Relaxed structures: Ccce AuSn4(010) on Fm-3m NaBr(100)

2 cells of AuSn4(010) on 5 of NaBr(100), with [10-1] along [01-3]; the film is strained by +1.1% and +0.8% in the plane and −0.9% along its normal. The learned potential PET-MAD placed the film on the substrate, for up to three pairs of terminations. DFT then relaxed up to 6 Å on each side of the interface, with the rest of the substrate held and the rest of the film rigid, and the same atoms of each slab alone.

The interface (8 Au, 35 Br, 35 Na and 32 Sn atoms), relaxed in r2SCAN+rVV10:
110
Lattice="4.165 8.3299 0 -8.3299 4.165 0 0 0 44.8" pbc="T T F"
Br -2.081 2.077 7.184
Br -6.246 6.242 7.184
Br -2.081 6.242 7.184
Br 2.084 6.242 7.184
Br -2.081 10.407 7.184
Na -4.162 4.162 7.314
Na 0.003 4.162 7.314
Na -4.162 8.327 7.314
Na 0.003 8.327 7.314
Na -4.162 12.492 7.314
Na -2.074 2.085 10.175
Br -4.165 4.162 10.212
Br 0 4.162 10.212
Na -6.239 6.25 10.175
Na -2.074 6.25 10.175
Na 2.091 6.25 10.175
Br -4.165 8.327 10.212
Br 0 8.327 10.212
Na -2.074 10.415 10.175
Br -4.165 12.492 10.212
Na 0 0 13.145
Br -2.083 2.083 13.145
Na -4.165 4.165 13.145
Na 0 4.165 13.145
Br -6.247 6.247 13.145
Br -2.083 6.247 13.145
Br 2.083 6.247 13.145
Na -4.165 8.33 13.145
Na 0 8.33 13.145
Br -2.083 10.412 13.145
Br 0 0 16.09
Na -2.083 2.083 16.09
Br -4.165 4.165 16.09
Br 0 4.165 16.09
Na -6.247 6.247 16.09
Na -2.083 6.247 16.09
Na 2.083 6.247 16.09
Br -4.165 8.33 16.09
Br 0 8.33 16.09
Na -2.083 10.412 16.09
Na 0 0 19.035
Br -2.083 2.083 19.035
Na -4.165 4.165 19.035
Na 0 4.165 19.035
Br -6.247 6.247 19.035
Br -2.083 6.247 19.035
Br 2.083 6.247 19.035
Na -4.165 8.33 19.035
Na 0 8.33 19.035
Br -2.083 10.412 19.035
Na -2.085 6.249 21.932
Br -0.002 0.002 22.011
Na -2.081 2.083 21.995
Br -4.172 4.163 21.967
Br 0.001 4.162 21.968
Na -6.251 6.248 21.992
Na 2.081 6.251 21.991
Br -4.17 8.337 21.968
Br 0.003 8.336 21.966
Na -2.088 10.416 21.994
Br -2.086 6.252 24.826
Na -4.173 4.183 24.872
Na -0.022 4.163 24.878
Na -4.152 8.339 24.876
Na 0.004 8.321 24.869
Na -0.004 0.003 24.976
Br -2.098 2.097 24.968
Br 2.062 6.233 24.957
Br -6.235 6.268 24.96
Br -2.073 10.405 24.967
Au -2.104 6.215 28.027
Au 4.145 8.3 28.201
Sn 1.167 2.336 28.486
Sn -3.274 3.869 28.52
Sn 2.957 5.933 28.485
Sn -0.932 8.562 28.523
Sn 0.228 5.055 28.636
Sn -4.435 7.377 28.636
Sn 1.794 9.482 28.58
Sn -1.833 11.28 28.575
Sn 1.375 2.782 31.43
Sn -3.52 3.406 31.429
Sn -0.74 5.529 31.447
Sn -3.472 6.904 31.449
Sn -0.688 9.026 31.429
Sn 2.775 8.98 31.43
Sn -5.583 9.647 31.431
Sn -2.821 11.78 31.426
Au -1.063 3.09 32.942
Au -5.231 5.173 32.935
Au 1.017 7.255 32.935
Au -3.146 9.338 32.942
Sn 0.664 1.34 34.439
Sn -2.78 4.86 34.43
Sn 3.467 6.942 34.43
Sn -1.418 7.587 34.439
Sn 0.698 4.818 34.463
Sn -4.898 7.612 34.475
Sn 1.349 9.695 34.475
Sn -1.385 11.065 34.463
Sn 0.881 1.772 37.333
Sn -3.019 4.398 37.311
Sn -0.29 5.298 37.263
Sn 3.228 6.481 37.311
Sn -3.927 7.122 37.28
Sn -1.201 8.019 37.333
Sn 2.321 9.204 37.28
Sn -2.373 11.546 37.263
Au 2.054 4.128 37.655
Au -0.028 10.375 37.655

The strained slab of Ccce AuSn4(010) alone (8 Au and 32 Sn atoms), relaxed in r2SCAN+rVV10:
40
Lattice="4.165 8.3299 0 -8.3299 4.165 0 0 0 23.04" pbc="T T F"
Au -2.115 6.208 6.762
Au 4.133 8.29 6.762
Sn 1.148 2.318 7.09
Sn -3.294 3.849 7.091
Sn 2.954 5.932 7.092
Sn -0.935 8.566 7.09
Sn 0.231 5.034 7.204
Sn -4.46 7.381 7.204
Sn 1.787 9.463 7.204
Sn -1.852 11.282 7.204
Sn 1.379 2.778 10.017
Sn -3.517 3.397 10.022
Sn -0.746 5.529 10.037
Sn 2.73 5.479 10.022
Sn -3.478 6.898 10.038
Sn -0.704 9.025 10.018
Sn 2.769 8.981 10.038
Sn -2.829 11.777 10.037
Au -1.069 3.088 11.533
Au -5.236 5.17 11.526
Au 1.011 7.253 11.526
Au -3.151 9.335 11.533
Sn 0.659 1.337 13.029
Sn -2.786 4.857 13.02
Sn 3.461 6.94 13.02
Sn -1.424 7.585 13.029
Sn 0.692 4.816 13.054
Sn -4.904 7.61 13.065
Sn 1.344 9.692 13.065
Sn -1.39 11.063 13.054
Sn 0.876 1.769 15.924
Sn -3.025 4.396 15.901
Sn -0.296 5.296 15.854
Sn 3.223 6.478 15.901
Sn -3.933 7.119 15.871
Sn -1.207 8.017 15.924
Sn 2.315 9.202 15.871
Sn -2.378 11.543 15.854
Au 2.049 4.125 16.246
Au -0.034 10.373 16.246
